Computed properties of InCr5S8 (C2/m)

The starting structure is a guess, made by putting other elements into another crystal's structure, and relaxing or resizing it with learned potentials.

How was it computed?
Structure relaxed by PBEsol in the program VASP. Also run on that structure: r2SCAN (VASP). Relaxed separately: the machine-learned potential MACE-MPA-0.

Computing times, on virtual CPUs of a shared AMD EPYC server
Method | k-points | One run
PBEsol (VASP) | 9×4×9 | not given
r2SCAN (VASP) | 9×4×9 | not given
HSE06 (VASP) | 5×2×5 | not given
MACE-MPA-0 | n/a | under 1 s on 1 CPU
PBEsol+DMFT (w2dynamics) | 10×4×10 | 40 min on 16 CPUs
One run is the wall time to compute the 14-atom cell from scratch, at fixed geometry with those k-points, plus any analysis of its bands, orbitals and charges, which differs between methods. DMFT's k-points and times are for primitive cells, which can have fewer atoms, and one run covers its bands and all the iterations of its loop.

A machine-learned potential finds that this structure, once disturbed, distorts and gains at least 6 meV per atom. The formation energy's elemental references include the S8 molecule. The spins were started parallel, and another order may lie lower.

Where are the atoms?
The crystal is monoclinic (C2/m). Its primitive cell in extended XYZ format, in Å:
14
Lattice="0 3.4155 0 -2.199 0 8.1478 8.8154 -1.7078 0.0328" pbc="T T T"
S -0.101 0 5.33
S 6.717 1.708 2.851
S 3.874 0 2.823
S 2.742 1.708 5.358
S 5.799 0 0.094
S 0.817 1.708 8.086
S 5.844 0 5.561
S 0.772 1.708 2.62
Cr -1.099 1.708 4.074
Cr 1.739 0 3.847
Cr 4.878 1.708 4.333
Cr 1.751 0 6.816
Cr 4.865 1.708 1.365
In 0 0 0

What does the calculation predict?
Property | Method and value
Band gap (eV) | PBEsol gives 0.00, r2SCAN gives 0.55
Formation energy (eV/atom) | PBEsol gives −0.662, MACE-MPA-0 gives −0.659
Spin moment per atom (μB) | PBEsol gives 1.06, r2SCAN gives 1.07
Volume per atom (Å³) | PBEsol gives 17.54, MACE-MPA-0 gives 19.16

It has no band gap in PBEsol. Dynamical mean-field theory (PBEsol+DMFT in w2dynamics; U = 4.5 eV and J = 0.7 eV on Cr d; a static U of 3 eV on S p) describes the paramagnet at 600 K. Such results depend on U and J, and a gap is typically 0.6 eV off. The paramagnet is an insulator, whose states are 56% Cr d just below the gap and 76% just above. It has a gap of about 0.8 eV and unscreened d moments of up to 3.0 μB.

What is known of its stability?
At 0 K, MACE-MPA-0 finds it unstable, with imaginary vibration at the zone centre (down to 29i cm⁻¹).